Relaxed surfaces of Ti6C2N (P42/mnm)

Miller indices refer to the conventional cell with roughly a = 5.0 Å, c = 9.3 Å. A slab's termination, or an adsorbate's site, needn't be the most stable one. Unless it was free, the lattice is the bulk crystal's, which may come from another functional.

A (210) slab (16 C, 8 N and 48 Ti atoms), relaxed in RPBE with the first 30 atoms held:
72
Lattice="9.3672 0 0 0 11.2574 0 0 0 23.0368" pbc="T T F"
Ti 1.537 7.645 10.273
Ti 4.684 7.636 10.271
Ti 7.83 7.645 10.273
Ti 0 1.582 10.483
Ti 3.146 1.579 10.492
Ti 6.221 1.579 10.492
N 0 9.006 10.727
C 3.113 9.006 10.727
C 6.254 9.006 10.727
Ti 0 5.172 10.971
Ti 3.146 5.175 10.963
Ti 6.221 5.175 10.963
Ti 1.537 10.367 11.181
Ti 4.684 10.376 11.184
Ti 7.83 10.367 11.181
C 1.571 1.126 11.853
N 4.684 1.126 11.853
C 7.796 1.126 11.853
Ti 1.537 3.142 12.525
Ti 4.684 3.133 12.522
Ti 7.83 3.142 12.525
Ti 0 8.337 12.735
Ti 3.146 8.334 12.743
Ti 6.221 8.334 12.743
N 0 4.503 12.979
C 3.113 4.503 12.979
C 6.254 4.503 12.979
Ti 0 0.669 13.223
Ti 3.146 0.672 13.214
Ti 6.221 0.672 13.214
Ti 4.684 1.15 7.827
Ti 1.55 1.193 7.783
Ti 7.817 1.193 7.783
N 0 2.437 8.296
C 3.119 2.435 8.294
C 6.248 2.435 8.294
Ti 0 6.334 8.366
Ti 3.144 6.309 8.382
Ti 6.223 6.309 8.382
Ti 4.684 3.692 8.949
Ti 0 9.943 8.876
Ti 3.115 9.91 8.871
Ti 6.252 9.91 8.871
Ti 1.529 3.658 8.977
Ti 7.838 3.658 8.977
C 1.568 0.02 9.348
C 7.799 0.02 9.348
N 4.684 11.199 9.319
C 1.573 5.671 9.537
C 7.794 5.671 9.537
N 4.684 5.681 9.568
Ti 1.533 5.887 13.391
Ti 4.684 5.888 13.398
Ti 7.834 5.887 13.391
N 4.684 7.902 14.145
C 1.572 7.918 14.164
C 7.795 7.918 14.164
Ti 1.531 9.985 14.827
Ti 4.684 9.964 14.822
Ti 7.836 9.985 14.827
Ti 0 4.027 14.95
Ti 3.101 4.061 14.961
Ti 6.266 4.061 14.961
N 0 0.087 15.327
C 3.107 0.082 15.342
C 6.26 0.082 15.342
Ti 0 7.284 15.344
Ti 3.142 7.321 15.332
Ti 6.225 7.321 15.332
Ti 1.536 1.435 15.478
Ti 4.684 1.435 15.515
Ti 7.831 1.435 15.478

A (210) slab (16 C, 8 N and 48 Ti atoms), relaxed in RPBE with the first 39 atoms held:
72
Lattice="9.3672 0 0 0 11.2574 0 0 0 23.0368" pbc="T T F"
Ti 1.55 1.193 6.533
Ti 7.817 1.193 6.533
Ti 4.684 1.15 6.577
N 0 2.437 7.046
C 3.119 2.435 7.044
C 6.248 2.435 7.044
Ti 0 6.334 7.116
Ti 3.144 6.309 7.132
Ti 6.223 6.309 7.132
Ti 0 9.943 7.626
Ti 3.115 9.91 7.621
Ti 6.252 9.91 7.621
Ti 1.529 3.658 7.727
Ti 4.684 3.692 7.699
Ti 7.838 3.658 7.727
C 1.568 0.02 8.098
C 7.799 0.02 8.098
N 4.684 11.199 8.069
C 1.573 5.671 8.287
N 4.684 5.681 8.318
C 7.794 5.671 8.287
Ti 1.537 7.645 9.023
Ti 4.684 7.636 9.021
Ti 7.83 7.645 9.023
Ti 0 1.582 9.233
Ti 3.146 1.579 9.242
Ti 6.221 1.579 9.242
N 0 9.006 9.477
C 3.113 9.006 9.477
C 6.254 9.006 9.477
Ti 0 5.172 9.721
Ti 3.146 5.175 9.713
Ti 6.221 5.175 9.713
Ti 1.537 10.367 9.931
Ti 4.684 10.376 9.934
Ti 7.83 10.367 9.931
C 1.571 1.126 10.603
N 4.684 1.126 10.603
C 7.796 1.126 10.603
Ti 1.545 3.143 11.326
Ti 4.684 3.121 11.349
Ti 7.823 3.143 11.326
Ti 0 8.441 11.53
Ti 3.151 8.444 11.536
Ti 6.216 8.444 11.536
N 0 4.519 11.684
C 3.12 4.516 11.697
C 6.248 4.516 11.697
Ti 0 0.636 11.942
Ti 3.143 0.621 11.954
Ti 6.224 0.621 11.954
Ti 1.536 5.921 12.121
Ti 4.684 5.922 12.131
Ti 7.831 5.921 12.121
C 1.573 7.947 12.925
N 4.684 7.934 12.907
C 7.794 7.947 12.925
Ti 1.531 10.011 13.615
Ti 4.684 9.99 13.621
Ti 7.836 10.011 13.615
Ti 0 4.09 13.683
Ti 3.099 4.125 13.703
Ti 6.268 4.125 13.703
N 0 0.135 14.076
C 3.106 0.129 14.106
C 6.261 0.129 14.106
Ti 0 7.302 14.099
Ti 3.143 7.34 14.089
Ti 6.224 7.34 14.089
Ti 1.536 1.478 14.199
Ti 4.684 1.48 14.242
Ti 7.831 1.478 14.199

A (210) slab (16 C, 8 N and 48 Ti atoms), relaxed in RPBE with the first 42 atoms held:
72
Lattice="9.3672 0 0 0 11.2574 0 0 0 23.0368" pbc="T T F"
Ti 1.536 1.435 6.309
Ti 4.684 1.435 6.272
Ti 7.831 1.435 6.309
C 3.107 0.082 6.445
C 6.26 0.082 6.445
Ti 0 7.284 6.443
N 0 0.087 6.46
Ti 3.142 7.321 6.455
Ti 6.225 7.321 6.455
Ti 0 4.027 6.837
Ti 3.101 4.061 6.826
Ti 6.266 4.061 6.826
Ti 1.531 9.985 6.96
Ti 4.684 9.964 6.965
Ti 7.836 9.985 6.96
C 1.572 7.918 7.622
N 4.684 7.902 7.642
C 7.795 7.918 7.622
Ti 1.533 5.887 8.396
Ti 4.684 5.888 8.389
Ti 7.834 5.887 8.396
Ti 0 0.669 8.564
Ti 3.146 0.672 8.573
Ti 6.221 0.672 8.573
N 0 4.503 8.808
C 3.113 4.503 8.808
C 6.254 4.503 8.808
Ti 3.146 8.334 9.044
Ti 6.221 8.334 9.044
Ti 0 8.337 9.052
Ti 1.537 3.142 9.262
Ti 4.684 3.133 9.265
Ti 7.83 3.142 9.262
C 1.571 1.126 9.934
N 4.684 1.126 9.934
C 7.796 1.126 9.934
Ti 1.537 10.367 10.606
Ti 4.684 10.376 10.603
Ti 7.83 10.367 10.606
Ti 0 5.172 10.815
Ti 3.146 5.175 10.824
Ti 6.221 5.175 10.824
N 0 9.025 11.027
C 3.119 9.025 11.032
C 6.248 9.025 11.032
Ti 4.684 7.653 11.45
Ti 0 1.375 11.501
Ti 3.113 1.389 11.494
Ti 6.254 1.389 11.494
Ti 1.535 7.667 11.467
Ti 7.832 7.667 11.467
N 4.684 5.687 12.212
C 1.574 5.674 12.25
C 7.793 5.674 12.25
C 1.568 11.237 12.482
N 4.684 11.205 12.476
C 7.799 11.237 12.482
Ti 1.529 3.624 12.813
Ti 7.839 3.624 12.813
Ti 4.684 3.672 12.86
Ti 0 9.886 12.919
Ti 3.122 9.867 12.919
Ti 6.246 9.867 12.919
Ti 3.149 6.333 13.379
Ti 6.218 6.333 13.379
Ti 0 6.355 13.398
N 0 2.414 13.545
C 3.116 2.421 13.559
C 6.251 2.421 13.559
Ti 4.684 1.132 14.021
Ti 1.547 1.17 14.069
Ti 7.82 1.17 14.069

A (210) slab with N added as an adsorbate (16 C, 9 N and 48 Ti atoms), relaxed in RPBE with the first 39 atoms held:
73
Lattice="9.3672 0 0 0 11.2574 0 0 0 23.0368" pbc="T T F"
Ti 1.55 1.193 6.533
Ti 7.817 1.193 6.533
Ti 4.684 1.15 6.577
N 0 2.437 7.046
C 3.119 2.435 7.044
C 6.248 2.435 7.044
Ti 0 6.334 7.116
Ti 3.144 6.309 7.132
Ti 6.223 6.309 7.132
Ti 0 9.943 7.626
Ti 3.115 9.91 7.621
Ti 6.252 9.91 7.621
Ti 1.529 3.658 7.727
Ti 4.684 3.692 7.699
Ti 7.838 3.658 7.727
C 1.568 0.02 8.098
C 7.799 0.02 8.098
N 4.684 11.199 8.069
C 1.573 5.671 8.287
N 4.684 5.681 8.318
C 7.794 5.671 8.287
Ti 1.537 7.645 9.023
Ti 4.684 7.636 9.021
Ti 7.83 7.645 9.023
Ti 0 1.582 9.233
Ti 3.146 1.579 9.242
Ti 6.221 1.579 9.242
N 0 9.006 9.477
C 3.113 9.006 9.477
C 6.254 9.006 9.477
Ti 0 5.172 9.721
Ti 3.146 5.175 9.713
Ti 6.221 5.175 9.713
Ti 1.537 10.367 9.931
Ti 4.684 10.376 9.934
Ti 7.83 10.367 9.931
C 1.571 1.126 10.603
N 4.684 1.126 10.603
C 7.796 1.126 10.603
Ti 1.554 3.142 11.353
Ti 4.684 3.121 11.36
Ti 7.813 3.142 11.353
Ti 0 8.437 11.541
Ti 3.125 8.441 11.534
Ti 6.242 8.441 11.534
N 0 4.512 11.698
C 3.12 4.523 11.686
C 6.248 4.522 11.686
Ti 0 0.633 11.942
Ti 3.143 0.605 11.952
Ti 6.224 0.605 11.952
Ti 4.684 5.955 12.027
Ti 1.533 5.926 12.123
Ti 7.834 5.926 12.123
N 4.684 7.979 12.837
C 1.595 7.928 12.973
C 7.772 7.928 12.973
Ti 1.519 10.005 13.604
Ti 4.683 9.985 13.622
Ti 7.848 10.005 13.604
Ti -0.001 4.096 13.701
Ti 3.213 4.214 13.725
Ti 6.155 4.213 13.725
N 0 0.133 14.075
C 3.103 0.114 14.108
C 6.264 0.114 14.108
Ti 3.251 7.203 14.08
Ti 6.116 7.202 14.08
Ti 0 7.29 14.114
Ti 1.54 1.462 14.21
Ti 4.683 1.48 14.222
Ti 7.827 1.461 14.21
N 4.684 5.609 14.235

A (210) slab with N added as an adsorbate (16 C, 9 N and 48 Ti atoms), relaxed in RPBE with the first 42 atoms held:
73
Lattice="9.3672 0 0 0 11.2574 0 0 0 23.0368" pbc="T T F"
Ti 1.536 1.435 6.309
Ti 4.684 1.435 6.272
Ti 7.831 1.435 6.309
C 3.107 0.082 6.445
C 6.26 0.082 6.445
Ti 0 7.284 6.443
N 0 0.087 6.46
Ti 3.142 7.321 6.455
Ti 6.225 7.321 6.455
Ti 0 4.027 6.837
Ti 3.101 4.061 6.826
Ti 6.266 4.061 6.826
Ti 1.531 9.985 6.96
Ti 4.684 9.964 6.965
Ti 7.836 9.985 6.96
C 1.572 7.918 7.622
N 4.684 7.902 7.642
C 7.795 7.918 7.622
Ti 1.533 5.887 8.396
Ti 4.684 5.888 8.389
Ti 7.834 5.887 8.396
Ti 0 0.669 8.564
Ti 3.146 0.672 8.573
Ti 6.221 0.672 8.573
N 0 4.503 8.808
C 3.113 4.503 8.808
C 6.254 4.503 8.808
Ti 3.146 8.334 9.044
Ti 6.221 8.334 9.044
Ti 0 8.337 9.052
Ti 1.537 3.142 9.262
Ti 4.684 3.133 9.265
Ti 7.83 3.142 9.262
C 1.571 1.126 9.934
N 4.684 1.126 9.934
C 7.796 1.126 9.934
Ti 1.537 10.367 10.606
Ti 4.684 10.376 10.603
Ti 7.83 10.367 10.606
Ti 0 5.172 10.815
Ti 3.146 5.175 10.824
Ti 6.221 5.175 10.824
N 0 9.032 11.028
C 3.113 9.018 10.998
C 6.254 9.018 10.998
Ti 1.517 7.647 11.437
Ti 4.684 7.642 11.364
Ti 7.85 7.646 11.437
Ti 0 1.369 11.493
Ti 3.106 1.367 11.504
Ti 6.261 1.367 11.504
N 4.684 5.662 12.18
C 1.61 5.692 12.302
C 7.758 5.692 12.302
C 1.587 11.202 12.501
N 4.684 11.164 12.482
C 7.78 11.202 12.501
Ti 1.523 3.626 12.802
Ti 7.844 3.626 12.802
Ti 4.684 3.678 12.859
Ti 3.222 9.681 12.936
Ti 6.145 9.68 12.936
Ti 0 9.878 12.926
Ti 0 6.362 13.406
Ti 3.258 6.527 13.389
Ti 6.11 6.527 13.389
N 0 2.411 13.526
N 4.684 8.137 13.486
C 3.112 2.43 13.557
C 6.255 2.43 13.557
Ti 4.684 1.137 13.992
Ti 1.541 1.16 14.056
Ti 7.826 1.16 14.056
